Relaxed crystal structures

Au5Sn (R32), relaxed in r2SCAN:
{"group": "R32", "cell": {"a": 5.133, "c": 14.513}, "sites": [["Sn", "3a", 0, 0, 0], ["Au", "6c", 0, 0, 0.3302], ["Au", "9e", 0.3284, 0, 0.5]]}

Ba5Sn3 (I4/mcm), relaxed in r2SCAN:
{"group": "I4/mcm", "cell": {"a": 9.07, "c": 17.176}, "sites": [["Ba", "4c", 0, 0, 0], ["Ba", "16l", 0.1806, 0.6806, 0.1412], ["Sn", "4a", 0, 0, 0.25], ["Sn", "8h", 0.3857, 0.8857, 0]]}

Ba4Sn (P4/nbm), relaxed in r2SCAN:
{"group": "P4/nbm", "origin": 1, "cell": {"a": 8.259, "c": 8.321}, "sites": [["Sn", "2a", 0, 0, 0], ["Ba", "8m", 0.1995, 0.6995, 0.2398]]}

Ra4Sn (P4/nbm), relaxed in r2SCAN:
{"group": "P4/nbm", "origin": 1, "cell": {"a": 8.681, "c": 8.337}, "sites": [["Sn", "2a", 0, 0, 0], ["Ra", "8m", 0.1883, 0.6883, 0.2353]]}

BaHgSn (P63/mmc), relaxed in r2SCAN:
{"group": "P6_3/mmc", "cell": {"a": 4.953, "c": 9.666}, "sites": [["Ba", "2a", 0, 0, 0], ["Hg", "2c", "1/3", "2/3", 0.25], ["Sn", "2d", "1/3", "2/3", 0.75]]}

Ra4Pb3Sn (Pmm2), relaxed in r2SCAN:
{"group": "Pmm2", "cell": {"a": 4.948, "b": 5.514, "c": 13.1}, "sites": [["Ra", "1a", 0, 0, 0.135], ["Ra", "1c", 0.5, 0, 0.8648], ["Ra", "1b", 0, 0.5, 0.6309], ["Ra", "1d", 0.5, 0.5, 0.3644], ["Sn", "1a", 0, 0, 0.4268], ["Pb", "1c", 0.5, 0, 0.5713], ["Pb", "1b", 0, 0.5, 0.9232], ["Pb", "1d", 0.5, 0.5, 0.0737]]}

Ra3Sn (Pnma), relaxed in r2SCAN:
{"group": "Pnma", "cell": {"a": 9.138, "b": 11.873, "c": 8.153}, "sites": [["Ra", "8d", 0.1793, 0.0564, 0.3125], ["Ra", "4c", 0.0263, 0.25, 0.8908], ["Sn", "4c", 0.9036, 0.25, 0.4664]]}

Ra4SnBi (I4mm), relaxed in r2SCAN:
{"group": "I4mm", "cell": {"a": 5.548, "c": 19.544}, "sites": [["Ra", "4b", 0, 0.5, 0], ["Ra", "2a", 0, 0, 0.3119], ["Ra", "2a", 0, 0, 0.6789], ["Sn", "2a", 0, 0, 0.1271], ["Bi", "2a", 0, 0, 0.8645]]}

Ra8Sn3Bi (Pm-3m), relaxed in r2SCAN:
{"group": "Pm-3m", "cell": {"a": 8.654}, "sites": [["Ra", "8g", 0.2543, 0.2543, 0.2543], ["Sn", "3c", 0, 0.5, 0.5], ["Bi", "1a", 0, 0, 0]]}

Ra4SnBi (P4/mmm), relaxed in r2SCAN:
{"group": "P4/mmm", "cell": {"a": 6.113, "c": 8.654}, "sites": [["Ra", "4i", 0, 0.5, 0.2446], ["Sn", "1a", 0, 0, 0], ["Bi", "1d", 0.5, 0.5, 0.5]]}

Ra4Hg2SnBi (P4/mmm), relaxed in PBEsol:
{"group": "P4/mmm", "cell": {"a": 6.033, "c": 8.562}, "sites": [["Ra", "4i", 0, 0.5, 0.246], ["Sn", "1a", 0, 0, 0], ["Bi", "1d", 0.5, 0.5, 0.5], ["Hg", "1c", 0.5, 0.5, 0], ["Hg", "1b", 0, 0, 0.5]]}

Ra8Hg4Sn3Bi (Pm-3m), relaxed in PBEsol:
{"group": "Pm-3m", "cell": {"a": 8.515}, "sites": [["Ra", "8g", 0.2515, 0.2515, 0.2515], ["Sn", "3c", 0, 0.5, 0.5], ["Bi", "1a", 0, 0, 0], ["Hg", "3d", 0.5, 0, 0], ["Hg", "1b", 0.5, 0.5, 0.5]]}

Ra8Hg4Sn3Bi (Pm-3m), relaxed in r2SCAN:
{"group": "Pm-3m", "cell": {"a": 8.696}, "sites": [["Ra", "8g", 0.2521, 0.2521, 0.2521], ["Sn", "3c", 0, 0.5, 0.5], ["Bi", "1a", 0, 0, 0], ["Hg", "3d", 0.5, 0, 0], ["Hg", "1b", 0.5, 0.5, 0.5]]}

Ra8Hg4Sn3Bi (P4/mmm), relaxed in r2SCAN:
{"group": "P4/mmm", "cell": {"a": 8.733, "c": 8.633}, "sites": [["Ra", "8r", 0.2504, 0.2504, 0.2511], ["Hg", "1a", 0, 0, 0], ["Bi", "1b", 0, 0, 0.5], ["Sn", "1c", 0.5, 0.5, 0], ["Hg", "1d", 0.5, 0.5, 0.5], ["Sn", "2e", 0, 0.5, 0.5], ["Hg", "2f", 0, 0.5, 0]]}

Ra8Hg4Sn3Bi (Pmm2), relaxed in r2SCAN:
{"group": "Pmm2", "cell": {"a": 5.072, "b": 10.205, "c": 13.258}, "sites": [["Ra", "1a", 0, 0, 0.1352], ["Ra", "1b", 0, 0.5, 0.137], ["Ra", "1c", 0.5, 0, 0.8643], ["Ra", "1d", 0.5, 0.5, 0.8632], ["Ra", "2g", 0, 0.2546, 0.6383], ["Ra", "2h", 0.5, 0.2539, 0.3614], ["Bi", "1a", 0, 0, 0.4283], ["Sn", "1b", 0, 0.5, 0.432], ["Hg", "1c", 0.5, 0, 0.5861], ["Hg", "1d", 0.5, 0.5, 0.5754], ["Sn", "2g", 0, 0.2495, 0.9318], ["Hg", "2h", 0.5, 0.2503, 0.0742]]}
